Relaxed structures from a DFT study of these cases:
- tetrakis(dimethylamido)hafnium adsorbed on a full inhibitor layer of methoxytrimethylsilane (bound by SiMe3(OMe) + H* → SiC3H9* + CH4O; 2.5 per nm²) on amorphous HfO2 with 6.7 OH per nm²
- the reaction Hf(NMe2)4 → HfC8H24N4(H)* (in which the surface's O-H bond parts, with what it took from the surface in brackets; Hf(NMe2)4 = tetrakis(dimethylamido)hafnium) at a full inhibitor layer of methoxytrimethylsilane (bound by SiMe3(OMe) + H* → SiC3H9* + CH4O; 2.5 per nm²) on amorphous HfO2 with 6.7 OH per nm²
- the reaction O-H* + Hf(NMe2)4 → O-Hf(NMe2)3* + HNMe2 (Hf(NMe2)4 = tetrakis(dimethylamido)hafnium) at a full inhibitor layer of methoxytrimethylsilane (bound by SiMe3(OMe) + H* → SiC3H9* + CH4O; 2.5 per nm²) on amorphous HfO2 with 6.7 OH per nm²
- the reaction O-[C3H9Si]* + Hf(NMe2)4 → O-Hf(NMe2)3* + [C3H9Si]NMe2 (Hf(NMe2)4 = tetrakis(dimethylamido)hafnium) at a full inhibitor layer of methoxytrimethylsilane (bound by SiMe3(OMe) + H* → SiC3H9* + CH4O; 2.5 per nm²) on amorphous HfO2 with 6.7 OH per nm²
- tetrakis(dimethylamido)hafnium adsorbed on a full inhibitor layer of methoxytrimethylsilane (bound by SiMe3(OMe) + H* → SiC3H9* + CH4O; 2.5 per nm²), less one molecule per cell, on amorphous HfO2 with 6.7 OH per nm²
- the reaction O-H* + Hf(NMe2)4 → O-Hf(NMe2)3* + HNMe2 (Hf(NMe2)4 = tetrakis(dimethylamido)hafnium) at a full inhibitor layer of methoxytrimethylsilane (bound by SiMe3(OMe) + H* → SiC3H9* + CH4O; 2.5 per nm²), less one molecule per cell, on amorphous HfO2 with 6.7 OH per nm²
- the reaction Hf(NMe2)4 → HfC8H24N4(H)* (in which the surface's O-H bond parts, with what it took from the surface in brackets; Hf(NMe2)4 = tetrakis(dimethylamido)hafnium) at a full inhibitor layer of methoxytrimethylsilane (bound by SiMe3(OMe) + H* → SiC3H9* + CH4O; 2.5 per nm²), less one molecule per cell, on amorphous HfO2 with 6.7 OH per nm²
- the reaction O-[C3H9Si]* + Hf(NMe2)4 → O-Hf(NMe2)3* + [C3H9Si]NMe2 (Hf(NMe2)4 = tetrakis(dimethylamido)hafnium) at a full inhibitor layer of methoxytrimethylsilane (bound by SiMe3(OMe) + H* → SiC3H9* + CH4O; 2.5 per nm²), less one molecule per cell, on amorphous HfO2 with 6.7 OH per nm²

They can include metastable forms and reference structures, such as a clean host or a free molecule. Learned potentials proposed many of the starting structures, and made any amorphous part.

A slab (C14H54Hf29N4O63Si2), relaxed in r2SCAN+rVV10 with the first 49 atoms held:
166
Lattice="11.0452 0 0 -0.3012 10.8186 0 0 0 32.5" pbc="T T F"
H 3.936 6.808 6
O 4.147 7.473 6.655
H 0.503 1.544 7.021
H 2.618 3.776 7.005
O 1.034 0.885 7.479
O 1.971 3.436 7.627
H 6.892 8.544 7.691
O 1.544 9.102 7.869
O 9.528 8.735 8.066
Hf 3.057 7.979 8.209
H 4.377 10.627 8.22
O 2.018 6.307 8.3
O 4.565 9.685 8.312
O 6.901 8.257 8.61
Hf -0.088 9.996 8.559
O 10.165 4.413 8.75
Hf 2.333 1.742 8.914
O 4.261 1.958 8.916
Hf 1.026 4.792 8.981
H 6.879 6.044 8.958
O 9.872 0.572 9.287
O 6.962 5.309 9.578
O 7.571 2.533 9.751
Hf 8.725 8.243 9.782
O 1.72 0.124 9.932
Hf 5.617 9.168 10.042
O 1.548 3.061 10.13
Hf 8.717 4.309 10.109
O 3.958 7.954 10.117
Hf 5.618 2.347 10.356
O 9.403 6.454 10.389
O 10.53 9.066 10.431
O 5.564 0.263 10.567
Hf 8.797 1.012 10.78
O 7.66 9.826 10.836
O 0.983 5.385 10.872
O 5.046 4.194 10.951
O 6.887 7.56 10.973
O 9.74 2.813 11.216
Hf 6.206 5.764 11.69
O 1.466 8.172 11.661
Hf 0.733 10.249 11.7
Hf -0.152 6.857 11.828
Hf 0.517 3.438 11.92
O 7.726 4.499 11.956
O 4.279 2.079 12.061
O 6.846 1.814 12.203
Hf 3.387 7.977 12.179
O 5.192 9.052 12.168
O 9.958 0.168 12.264
O 0.983 1.482 12.341
O 4.176 6.114 12.339
O 2.791 10.179 12.545
Hf 5.163 0.301 12.63
O 10.295 5.04 12.595
Hf 7.385 8.703 12.741
Hf 4.036 3.987 12.793
O 9.405 8.097 12.784
O 2.087 3.901 13.16
O 6.743 6.89 13.47
O 6.697 10.464 13.485
Hf 7.488 3.134 13.606
O 5.792 4.274 13.61
O 0.448 9.907 13.73
O 0.38 6.884 13.919
Hf 10.792 1.069 13.993
O -0.067 3.162 14.226
O 3.008 8.11 14.238
O 8.865 1.734 14.265
O 4.442 0.118 14.519
Hf 10.222 5.16 14.579
Hf 10.149 8.599 14.742
Hf 2.251 10.08 14.748
O 8.28 4.702 14.809
O 7.949 8.773 14.83
H 5.793 4.877 14.934
O 3.2 5.204 15.046
Hf 7.914 0.139 15.141
O 1.569 1.236 15.074
O 6.564 1.876 15.073
O 3.914 2.859 15.168
Hf 1.86 3.34 15.153
Hf 7.409 6.7 15.371
Hf 1.924 6.804 15.382
O 9.632 10.526 15.398
O 9.447 6.845 15.618
O 0.748 5.067 15.808
O 5.873 5.318 15.859
O 0.991 8.621 15.868
Hf 4.913 1.348 16.038
O 3.102 10.702 16.68
O 6.233 10.723 16.696
Hf 4.182 4.691 16.821
O 6.575 7.724 16.897
H 6.127 9.789 16.963
O 2.397 3.55 17.231
O 3.011 6.506 17.155
H -0.031 1.704 17.322
H 10.271 3.319 17.344
H 5.937 7.25 17.446
H 2.523 10.711 17.448
O 5.028 2.79 17.569
H 0.074 9.865 17.718
C 10.844 2.597 17.933
H 7.633 4.018 17.909
H 3.096 6.944 18.006
H 10.197 7.469 17.98
H 8.156 5.701 18.063
H 5.444 2.805 18.433
Si 1.401 3.347 18.543
O 4.958 5.411 18.536
H 9.676 10.527 18.517
C 7.788 4.834 18.622
H 0.64 5.69 18.658
H 8.747 8.214 18.661
C 10.662 10.069 18.697
H 10.214 2.298 18.776
H 2.417 8.769 18.783
C 9.753 7.846 18.913
H 3.736 9.903 19.135
H 0.532 0.015 19.2
H 2.595 1.271 19.264
H 8.591 4.539 19.304
C 1.072 4.984 19.369
N 10.563 8.876 19.516
C 3.167 9.047 19.533
Si 6.22 5.256 19.563
H 9.646 7.003 19.598
H 3.892 8.219 19.626
C 2.277 2.205 19.736
H 1.99 5.421 19.774
H 6.605 7.691 19.848
H 3.176 2.693 20.123
H 0.37 4.873 20.201
H 5.843 2.874 20.387
C 6.455 6.842 20.519
H 1.651 1.938 20.593
C 5.877 3.886 20.804
N 2.529 9.36 20.79
H 9.895 0.703 20.858
H 5.584 7.054 21.145
H 7.329 6.782 21.174
Hf 0.552 9.096 21.226
H 4.18 0.079 21.341
H 4.926 4.058 21.315
H 6.661 3.873 21.567
C 3.458 9.955 21.727
C 10.188 0.849 21.901
H 4.304 9.286 21.948
H 10.593 1.871 21.996
N 0.436 7.402 22.341
N -0.204 10.665 22.314
H 2.422 6.757 22.41
H 9.271 0.813 22.51
H 1.231 5.447 22.483
H 9.833 6.07 22.456
H 9.416 7.791 22.477
H 2.962 10.184 22.675
C 1.443 6.478 22.805
C 10.157 7.059 22.821
C 0.474 0.014 23.702
H 0.986 0.973 23.879
H 1.509 6.463 23.904
H 10.107 7.036 23.921
H 0.848 10.033 24.022
H 10.342 10.804 24.369

A slab (C6H30Hf28O63Si2), relaxed in r2SCAN+rVV10 with the first 49 atoms held:
129
Lattice="11.0452 0 0 -0.3012 10.8186 0 0 0 30" pbc="T T F"
H 3.936 6.808 6
O 4.147 7.473 6.655
H 0.503 1.544 7.021
H 2.618 3.776 7.005
O 1.034 0.885 7.479
O 1.971 3.436 7.627
H 6.892 8.544 7.691
O 1.544 9.102 7.87
O 9.528 8.735 8.066
Hf 3.057 7.979 8.209
H 4.377 10.627 8.22
O 2.018 6.307 8.3
O 4.565 9.685 8.312
O 6.901 8.257 8.61
Hf -0.088 9.996 8.559
O 10.165 4.413 8.75
Hf 2.333 1.742 8.914
O 4.261 1.958 8.916
Hf 1.026 4.792 8.981
H 6.879 6.044 8.958
O 9.872 0.572 9.287
O 6.962 5.309 9.578
O 7.571 2.533 9.751
Hf 8.725 8.243 9.782
O 1.72 0.124 9.932
Hf 5.617 9.168 10.042
O 1.548 3.061 10.13
Hf 8.717 4.309 10.109
O 3.958 7.954 10.117
Hf 5.618 2.347 10.356
O 9.403 6.454 10.389
O 10.53 9.066 10.431
O 5.564 0.263 10.567
Hf 8.797 1.012 10.78
O 7.66 9.826 10.836
O 0.983 5.385 10.872
O 5.046 4.194 10.951
O 6.887 7.56 10.973
O 9.74 2.813 11.216
Hf 6.206 5.764 11.69
O 1.466 8.172 11.661
Hf 0.733 10.249 11.7
Hf -0.152 6.857 11.828
Hf 0.517 3.438 11.92
O 7.726 4.499 11.956
O 4.279 2.079 12.061
O 6.846 1.814 12.203
Hf 3.387 7.977 12.179
O 5.192 9.052 12.168
O 9.958 0.169 12.264
O 0.986 1.483 12.342
O 4.177 6.115 12.34
O 2.791 10.179 12.546
Hf 5.162 0.299 12.63
O 10.295 5.041 12.596
Hf 7.388 8.703 12.741
Hf 4.038 3.983 12.793
O 9.406 8.097 12.786
O 2.087 3.91 13.157
O 6.745 6.891 13.469
O 6.697 10.465 13.484
Hf 7.489 3.136 13.602
O 5.795 4.277 13.606
O 0.448 9.909 13.73
O 0.379 6.884 13.921
Hf 10.792 1.069 13.992
O -0.065 3.162 14.221
O 3.005 8.108 14.239
O 8.866 1.736 14.265
O 4.443 0.112 14.522
Hf 10.221 5.163 14.581
Hf 10.151 8.603 14.749
O 8.28 4.703 14.812
O 7.95 8.775 14.829
Hf 2.249 10.079 14.753
H 5.792 4.882 14.926
Hf 7.913 0.141 15.14
O 1.574 1.235 15.071
O 6.562 1.879 15.068
O 3.913 2.859 15.147
Hf 1.86 3.341 15.146
O 3.196 5.21 15.054
Hf 7.412 6.705 15.37
Hf 1.916 6.809 15.383
O 9.631 10.529 15.399
O 9.45 6.849 15.627
O 0.746 5.061 15.809
O 5.871 5.322 15.852
O 0.989 8.627 15.869
Hf 4.91 1.353 16.03
O 3.11 10.696 16.695
O 6.232 10.735 16.695
Hf 4.183 4.701 16.818
O 6.565 7.732 16.885
H 6.122 9.8 16.96
H 10.304 3.048 17.218
O 2.4 3.537 17.223
O 2.996 6.509 17.165
H 0.078 1.483 17.39
H 5.928 7.252 17.429
H 2.508 10.739 17.442
O 5.033 2.805 17.558
H 7.675 4.159 17.811
C 10.889 2.422 17.9
H 3.1 6.968 18
H 8.249 5.809 18.103
H 5.533 2.837 18.376
Si 1.383 3.297 18.509
O 4.983 5.437 18.513
C 7.837 4.916 18.585
H 0.447 5.582 18.595
H 10.236 2.183 18.745
H 2.547 1.247 19.318
H 8.611 4.543 19.262
C 0.944 4.921 19.308
Si 6.261 5.319 19.525
C 2.279 2.218 19.743
H 1.838 5.427 19.682
H 6.683 7.743 19.743
H 3.205 2.697 20.071
H 0.272 4.767 20.158
H 5.947 2.94 20.356
C 6.477 6.929 20.443
H 1.666 2.033 20.629
C 5.95 3.951 20.776
H 5.579 7.187 21.009
H 7.313 6.88 21.146
H 4.991 4.096 21.28
H 6.731 3.962 21.542

A slab (C6H30Hf28O63Si2), relaxed in r2SCAN+rVV10 with the first 49 atoms held:
129
Lattice="11.0452 0 0 -0.3012 10.8186 0 0 0 30" pbc="T T F"
H 3.936 6.808 6
O 4.147 7.473 6.655
H 0.503 1.544 7.021
H 2.618 3.776 7.005
O 1.034 0.885 7.479
O 1.971 3.436 7.627
H 6.892 8.544 7.691
O 1.544 9.102 7.87
O 9.528 8.735 8.066
Hf 3.057 7.979 8.209
H 4.377 10.627 8.22
O 2.018 6.307 8.3
O 4.565 9.685 8.312
O 6.901 8.257 8.61
Hf -0.088 9.996 8.559
O 10.165 4.413 8.75
Hf 2.333 1.742 8.914
O 4.261 1.958 8.916
Hf 1.026 4.792 8.981
H 6.879 6.044 8.958
O 9.872 0.572 9.287
O 6.962 5.309 9.578
O 7.571 2.533 9.751
Hf 8.725 8.243 9.782
O 1.72 0.124 9.932
Hf 5.617 9.168 10.042
O 1.548 3.061 10.13
Hf 8.717 4.309 10.109
O 3.958 7.954 10.117
Hf 5.618 2.347 10.356
O 9.403 6.454 10.389
O 10.53 9.066 10.431
O 5.564 0.263 10.567
Hf 8.797 1.012 10.78
O 7.66 9.826 10.836
O 0.983 5.385 10.872
O 5.046 4.194 10.951
O 6.887 7.56 10.973
O 9.74 2.813 11.216
Hf 6.206 5.764 11.69
O 1.466 8.172 11.661
Hf 0.733 10.249 11.7
Hf -0.152 6.857 11.828
Hf 0.517 3.438 11.92
O 7.726 4.499 11.956
O 4.279 2.079 12.061
O 6.846 1.814 12.203
Hf 3.387 7.977 12.179
O 5.192 9.052 12.168
O 9.965 0.176 12.262
O 0.994 1.49 12.348
O 4.181 6.121 12.35
O 2.787 10.185 12.55
Hf 5.163 0.299 12.628
O 10.291 5.044 12.6
Hf 7.387 8.704 12.742
Hf 4.043 3.96 12.818
O 9.408 8.101 12.79
O 2.077 3.979 13.154
O 6.754 6.895 13.472
O 6.702 10.47 13.481
Hf 7.493 3.149 13.592
O 5.81 4.306 13.605
O 0.446 9.913 13.731
O 0.379 6.886 13.925
Hf 10.789 1.072 13.994
O -0.059 3.164 14.214
O 2.999 8.111 14.242
O 8.863 1.744 14.272
O 4.466 0.069 14.526
Hf 10.228 5.164 14.584
Hf 10.147 8.612 14.749
O 8.289 4.707 14.82
O 7.948 8.78 14.833
Hf 2.25 10.081 14.753
O 3.886 2.815 14.923
H 5.794 4.889 14.935
O 6.549 1.899 15.048
Hf 7.902 0.152 15.142
O 1.562 1.238 15.077
Hf 1.871 3.342 15.12
O 3.217 5.233 15.107
Hf 7.423 6.715 15.375
Hf 1.905 6.821 15.381
O 9.623 10.535 15.4
O 9.461 6.854 15.629
O 0.759 5.051 15.815
O 5.877 5.335 15.861
O 0.988 8.638 15.87
Hf 4.867 1.411 15.968
O 3.094 10.758 16.689
O 6.209 10.802 16.692
Hf 4.19 4.818 16.87
O 6.606 7.726 16.909
H 6.078 9.885 16.993
H 10.401 3.005 17.211
O 2.51 3.486 17.186
O 2.953 6.569 17.199
H 2.77 0.036 17.412
H 0.163 1.433 17.362
O 5.098 2.914 17.478
H 5.989 7.251 17.481
H 7.684 4.224 17.801
C -0.054 2.372 17.88
H 5.967 3.004 17.883
H 3.049 7.078 18.006
H 8.301 5.818 18.207
Si 1.497 3.225 18.484
O 5.017 5.595 18.528
C 7.838 4.921 18.631
H 0.607 5.526 18.592
H 10.353 2.133 18.736
H 2.579 1.129 19.309
H 8.575 4.472 19.303
C 1.078 4.844 19.303
Si 6.268 5.379 19.565
C 2.388 2.129 19.703
H 1.973 5.328 19.702
H 6.785 7.783 19.803
H 3.353 2.56 19.974
H 0.389 4.686 20.137
H 5.769 3.035 20.283
C 6.591 6.962 20.496
H 1.801 2.013 20.617
C 5.847 4.01 20.77
H 7.465 6.864 21.145
H 5.74 7.239 21.122
H 4.889 4.208 21.259
H 6.604 3.926 21.553

A slab (C14H54Hf29N4O63Si2), relaxed in r2SCAN+rVV10 with the first 49 atoms held:
166
Lattice="11.0452 0 0 -0.3012 10.8186 0 0 0 32.5" pbc="T T F"
H 3.936 6.808 6
O 4.147 7.473 6.655
H 0.503 1.544 7.021
H 2.618 3.776 7.005
O 1.034 0.885 7.479
O 1.971 3.436 7.627
H 6.892 8.544 7.691
O 1.544 9.102 7.869
O 9.528 8.735 8.066
Hf 3.057 7.979 8.209
H 4.377 10.627 8.22
O 2.018 6.307 8.3
O 4.565 9.685 8.312
O 6.901 8.257 8.61
Hf -0.088 9.996 8.559
O 10.165 4.413 8.75
Hf 2.333 1.742 8.914
O 4.261 1.958 8.916
Hf 1.026 4.792 8.981
H 6.879 6.044 8.958
O 9.872 0.572 9.287
O 6.962 5.309 9.578
O 7.571 2.533 9.751
Hf 8.725 8.243 9.782
O 1.72 0.124 9.932
Hf 5.617 9.168 10.042
O 1.548 3.061 10.13
Hf 8.717 4.309 10.109
O 3.958 7.954 10.117
Hf 5.618 2.347 10.356
O 9.403 6.454 10.389
O 10.53 9.066 10.431
O 5.564 0.263 10.567
Hf 8.797 1.012 10.78
O 7.66 9.826 10.836
O 0.983 5.385 10.872
O 5.046 4.194 10.951
O 6.887 7.56 10.973
O 9.74 2.813 11.216
Hf 6.206 5.764 11.69
O 1.466 8.172 11.661
Hf 0.733 10.249 11.7
Hf -0.152 6.857 11.828
Hf 0.517 3.438 11.92
O 7.726 4.499 11.956
O 4.279 2.079 12.061
O 6.846 1.814 12.203
Hf 3.387 7.977 12.179
O 5.192 9.052 12.168
O 9.936 0.171 12.264
O 0.974 1.47 12.328
O 4.181 6.113 12.339
Hf 5.19 0.31 12.646
O 10.277 5.036 12.576
O 2.785 10.18 12.555
Hf 4.047 3.996 12.795
O 9.395 8.102 12.806
Hf 7.383 8.695 12.753
O 2.102 3.869 13.146
O 6.751 6.87 13.487
O 6.712 10.45 13.498
Hf 7.473 3.128 13.611
O 5.78 4.273 13.667
O 0.432 9.889 13.716
O 0.382 6.857 13.896
Hf 10.757 1.061 13.972
O -0.068 3.153 14.173
O 3.028 8.089 14.227
O 8.853 1.759 14.33
O 4.47 0.047 14.539
Hf 10.219 5.138 14.555
Hf 2.243 10.065 14.722
O 8.256 4.719 14.826
Hf 10.147 8.602 14.766
O 7.9 8.73 14.883
O 6.505 1.839 14.98
H 5.767 4.938 15.041
O 3.214 5.15 15.022
O 1.543 1.204 15.058
Hf 1.858 3.292 15.129
Hf 7.895 0.119 15.196
O 3.887 2.789 15.264
Hf 1.933 6.769 15.331
Hf 7.437 6.69 15.384
O 9.62 10.516 15.354
O 9.454 6.816 15.578
O 0.758 5.043 15.763
O 0.994 8.59 15.827
O 5.841 5.396 15.956
Hf 4.975 1.268 16.062
H 10.704 2.31 16.707
O 3.057 10.672 16.672
Hf 4.115 4.611 16.836
O 6.399 10.755 16.828
O 2.99 6.494 17.105
O 2.327 3.513 17.234
O 6.818 7.621 17.222
H 2.68 0.042 17.328
H 9.955 3.805 17.308
O 5.09 2.804 17.513
C 10.572 2.948 17.587
H 10.673 7.534 17.606
H 0.086 9.838 17.631
H 6.169 7.046 17.652
H 4.516 9.474 17.815
H 7.403 1.94 17.94
H 2.911 6.805 18.009
H 10.233 0.193 18.197
H 9.153 6.896 18.239
N 9.259 9.013 18.175
H 10.003 2.34 18.288
H 5.691 2.849 18.26
C 9.876 7.707 18.339
C 10.315 10.007 18.348
Si 1.149 3.407 18.396
Hf 7.249 9.494 18.526
H 7.356 4.415 18.693
O 4.521 5.19 18.733
H 0.737 5.816 18.677
H 5.064 0.777 18.817
N 4.788 9.489 18.799
H 1.452 1.037 19.023
C 7.627 1.854 19.004
H 3.505 0.025 19.234
H 8.411 2.581 19.235
H 4.446 7.433 19.15
C 1.009 4.998 19.347
H 10.35 7.626 19.33
H 2.987 8.47 19.262
C 4.289 10.762 19.329
N 8.017 0.52 19.365
H 7.319 6.015 19.41
H 10.749 9.949 19.361
C 1.576 1.995 19.536
C 4.066 8.402 19.466
H 6.759 2.193 19.596
C 7.137 4.958 19.616
H 1.955 5.248 19.836
H 2.595 2.06 19.914
H 4.664 2.392 20.142
Si 5.337 4.843 20.107
H 0.235 4.927 20.117
H 4.831 0.023 20.386
H 9.704 1.246 20.404
H 0.901 1.977 20.396
H 7.849 4.643 20.383
H 8.685 7.203 20.358
H 4.207 8.488 20.54
N 7.187 8.694 20.481
C 8.82 0.612 20.574
C 4.807 3.203 20.851
H 8.87 10.453 20.897
C 8.17 7.817 21.088
H 6.013 10.284 21.226
H 5.514 6.993 21.312
H 8.261 1.07 21.405
H 3.855 3.356 21.369
C 5.017 6.045 21.494
H 5.532 2.875 21.601
H 3.948 6.225 21.642
H 8.935 8.388 21.644
C 6.508 9.379 21.568
H 7.706 7.134 21.817
H 5.77 8.752 22.091
H 7.229 9.692 22.337
H 5.41 5.628 22.425

A slab (C12H47Hf29N3O63Si2), relaxed in r2SCAN+rVV10 with the first 49 atoms held:
156
Lattice="11.0452 0 0 -0.3012 10.8186 0 0 0 32.5" pbc="T T F"
H 3.936 6.808 6
O 4.147 7.473 6.655
H 0.503 1.544 7.021
H 2.618 3.776 7.005
O 1.034 0.885 7.479
O 1.971 3.436 7.627
H 6.892 8.544 7.691
O 1.544 9.102 7.869
O 9.528 8.735 8.066
Hf 3.057 7.979 8.209
H 4.377 10.627 8.22
O 2.018 6.307 8.3
O 4.565 9.685 8.312
O 6.901 8.257 8.61
Hf -0.088 9.996 8.559
O 10.165 4.413 8.75
Hf 2.333 1.742 8.914
O 4.261 1.958 8.916
Hf 1.026 4.792 8.981
H 6.879 6.044 8.958
O 9.872 0.572 9.287
O 6.962 5.309 9.578
O 7.571 2.533 9.751
Hf 8.725 8.243 9.782
O 1.72 0.124 9.932
Hf 5.617 9.168 10.042
O 1.548 3.061 10.13
Hf 8.717 4.309 10.109
O 3.958 7.954 10.117
Hf 5.618 2.347 10.356
O 9.403 6.454 10.389
O 10.53 9.066 10.431
O 5.564 0.263 10.567
Hf 8.797 1.012 10.78
O 7.66 9.826 10.836
O 0.983 5.385 10.872
O 5.046 4.194 10.951
O 6.887 7.56 10.973
O 9.74 2.813 11.216
Hf 6.206 5.764 11.69
O 1.466 8.172 11.661
Hf 0.733 10.249 11.7
Hf -0.152 6.857 11.828
Hf 0.517 3.438 11.92
O 7.726 4.499 11.956
O 4.279 2.079 12.061
O 6.846 1.814 12.203
Hf 3.387 7.977 12.179
O 5.192 9.052 12.168
O 9.963 0.176 12.257
O 0.997 1.486 12.337
O 4.186 6.119 12.35
Hf 5.176 0.302 12.638
O 10.278 5.041 12.587
O 2.787 10.187 12.564
Hf 7.386 8.694 12.746
Hf 4.056 3.962 12.823
O 9.401 8.108 12.803
O 2.094 3.968 13.145
O 6.757 6.877 13.484
O 6.72 10.462 13.455
Hf 7.478 3.156 13.587
O 5.799 4.315 13.656
O 0.441 9.9 13.726
O 0.375 6.871 13.912
Hf 10.785 1.071 13.977
O -0.047 3.164 14.18
O 3.013 8.088 14.234
O 8.876 1.788 14.278
O 4.506 0.005 14.544
Hf 10.225 5.153 14.569
Hf 2.254 10.073 14.749
O 8.265 4.729 14.834
Hf 10.141 8.611 14.764
O 7.911 8.75 14.869
O 6.518 1.869 14.96
O 3.88 2.755 14.981
Hf 7.905 0.178 15.12
O 1.552 1.215 15.063
Hf 1.868 3.318 15.109
H 5.747 4.928 15.078
O 3.212 5.173 15.131
Hf 7.435 6.689 15.375
Hf 1.915 6.791 15.355
O 9.614 10.536 15.365
O 9.456 6.836 15.603
O 0.752 5.044 15.79
O 0.999 8.613 15.841
Hf 4.908 1.369 15.976
O 5.835 5.391 15.984
O 3.1 10.762 16.677
O 6.453 10.806 16.776
H 10.76 1.816 16.91
Hf 4.104 4.751 16.951
O 6.747 7.663 17.116
O 2.412 3.445 17.193
H 10.162 3.473 17.199
O 2.921 6.554 17.179
H 2.819 0.047 17.435
O 5.086 2.874 17.468
C 10.686 2.624 17.644
H 6.145 7.14 17.664
H 0.044 9.329 17.688
H 4.346 8.848 17.935
H 2.937 7.021 18.018
H 5.833 2.951 18.07
H 10.275 7.061 18.051
H 10.096 10.692 18.234
N 9.14 8.822 18.345
Hf 7.203 9.595 18.254
Si 1.297 3.087 18.385
C 10.336 9.645 18.42
H 10.052 2.236 18.45
H 8.617 6.794 18.603
C 9.479 7.457 18.7
H 1.55 0.674 18.841
O 4.576 5.315 18.804
H 0.598 5.379 18.859
C 4.363 8.845 19.029
H 6.229 1.173 19.053
C 1.919 1.587 19.316
H 3.009 1.553 19.361
H 7.522 2.366 19.352
H 3.898 7.908 19.373
H -0.231 9.579 19.413
H 3.706 9.666 19.366
N 8.082 0.311 19.525
C 1.069 4.59 19.451
N 5.709 9.001 19.533
C 7.12 1.377 19.657
H 9.841 7.384 19.74
H 2.017 4.977 19.824
H 7.367 4.968 20.054
H 4.974 2.624 20.234
H 1.544 1.566 20.343
H 0.424 4.381 20.309
H 6.867 6.64 20.331
Si 4.917 5.134 20.4
H 9.724 1.258 20.497
C 9.049 0.389 20.594
C 6.705 5.606 20.647
H 9.362 10.311 20.632
H 6.78 1.485 20.696
C 4.606 3.368 20.937
C 5.74 9.183 20.969
H 3.534 3.198 21.062
H 3.569 7.142 21.215
H 6.757 9.395 21.303
H 5.098 10.022 21.285
C 3.806 6.132 21.542
H 5.398 8.292 21.509
H 8.549 0.495 21.57
H 7.011 5.519 21.692
H 2.863 5.611 21.716
H 5.08 3.175 21.904
H 4.302 6.219 22.514

A slab (C6H30Hf28O63Si2), relaxed in r2SCAN+rVV10 with the first 49 atoms held:
129
Lattice="11.0452 0 0 -0.3012 10.8186 0 0 0 30" pbc="T T F"
H 3.936 6.808 6
O 4.147 7.473 6.655
H 0.503 1.544 7.021
H 2.618 3.776 7.005
O 1.034 0.885 7.479
O 1.971 3.436 7.627
H 6.892 8.544 7.691
O 1.544 9.102 7.87
O 9.528 8.735 8.066
Hf 3.057 7.979 8.209
H 4.377 10.627 8.22
O 2.018 6.307 8.3
O 4.565 9.685 8.312
O 6.901 8.257 8.61
Hf -0.088 9.996 8.559
O 10.165 4.413 8.75
Hf 2.333 1.742 8.914
O 4.261 1.958 8.916
Hf 1.026 4.792 8.981
H 6.879 6.044 8.958
O 9.872 0.572 9.287
O 6.962 5.309 9.578
O 7.571 2.533 9.751
Hf 8.725 8.243 9.782
O 1.72 0.124 9.932
Hf 5.617 9.168 10.042
O 1.548 3.061 10.13
Hf 8.717 4.309 10.109
O 3.958 7.954 10.117
Hf 5.618 2.347 10.356
O 9.403 6.454 10.389
O 10.53 9.066 10.431
O 5.564 0.263 10.567
Hf 8.797 1.012 10.78
O 7.66 9.826 10.836
O 0.983 5.385 10.872
O 5.046 4.194 10.951
O 6.887 7.56 10.973
O 9.74 2.813 11.216
Hf 6.206 5.764 11.69
O 1.466 8.172 11.661
Hf 0.733 10.249 11.7
Hf -0.152 6.857 11.828
Hf 0.517 3.438 11.92
O 7.726 4.499 11.956
O 4.279 2.079 12.061
O 6.846 1.814 12.203
Hf 3.387 7.977 12.179
O 5.192 9.052 12.168
O 9.967 0.177 12.262
O 0.996 1.492 12.349
O 4.181 6.121 12.35
Hf 5.162 0.298 12.631
O 10.289 5.043 12.597
O 2.787 10.187 12.551
Hf 7.386 8.702 12.741
Hf 4.046 3.956 12.823
O 9.407 8.103 12.791
O 2.077 3.991 13.153
O 6.752 6.895 13.472
O 6.706 10.469 13.477
Hf 7.489 3.15 13.592
O 5.809 4.31 13.621
O 0.446 9.913 13.731
O 0.379 6.884 13.919
Hf 10.788 1.071 13.994
O -0.056 3.163 14.212
O 3.001 8.109 14.239
O 8.863 1.746 14.276
O 4.471 0.056 14.531
Hf 10.23 5.161 14.582
Hf 10.147 8.612 14.749
O 8.289 4.708 14.826
O 7.943 8.775 14.837
Hf 2.25 10.082 14.754
O 3.878 2.795 14.894
O 6.544 1.893 15.037
H 5.788 4.892 14.976
Hf 7.9 0.151 15.139
O 1.561 1.234 15.079
Hf 1.875 3.342 15.116
O 3.218 5.223 15.128
Hf 7.434 6.709 15.372
Hf 1.907 6.819 15.369
O 9.62 10.534 15.397
O 9.468 6.851 15.625
O 0.758 5.048 15.813
O 5.876 5.345 15.896
O 0.989 8.636 15.867
Hf 4.865 1.417 15.962
O 3.095 10.762 16.694
O 6.213 10.809 16.696
Hf 4.181 4.837 16.905
O 6.667 7.695 16.95
H 6.081 9.899 17.012
H 10.466 2.853 17.221
O 2.513 3.489 17.181
O 2.949 6.61 17.186
H 2.769 0.042 17.416
H 0.268 1.315 17.43
O 5.093 2.923 17.459
H 6.107 7.178 17.541
C 0.022 2.26 17.92
H 5.921 3.041 17.933
H 2.987 7.151 17.978
Si 1.534 3.197 18.496
H 0.471 5.423 18.556
O 4.901 5.503 18.637
H 10.427 2.035 18.778
H 4.368 8.49 19.214
H 2.77 1.194 19.335
C 1.021 4.811 19.273
H 7.283 7.359 19.516
H 1.887 5.385 19.611
C 2.514 2.185 19.72
H 3.452 2.689 19.96
H 0.381 4.637 20.142
Si 5.116 6.267 20.066
H 3.034 7.666 20.053
C 4.113 7.855 20.069
H 7.537 5.776 20.25
C 6.922 6.679 20.291
H 1.959 2.043 20.651
H 4.311 8.442 20.97
H 7.095 7.153 21.261
H 3.491 4.907 21.379
H 5.119 4.238 21.49
C 4.547 5.169 21.467
H 4.687 5.665 22.431
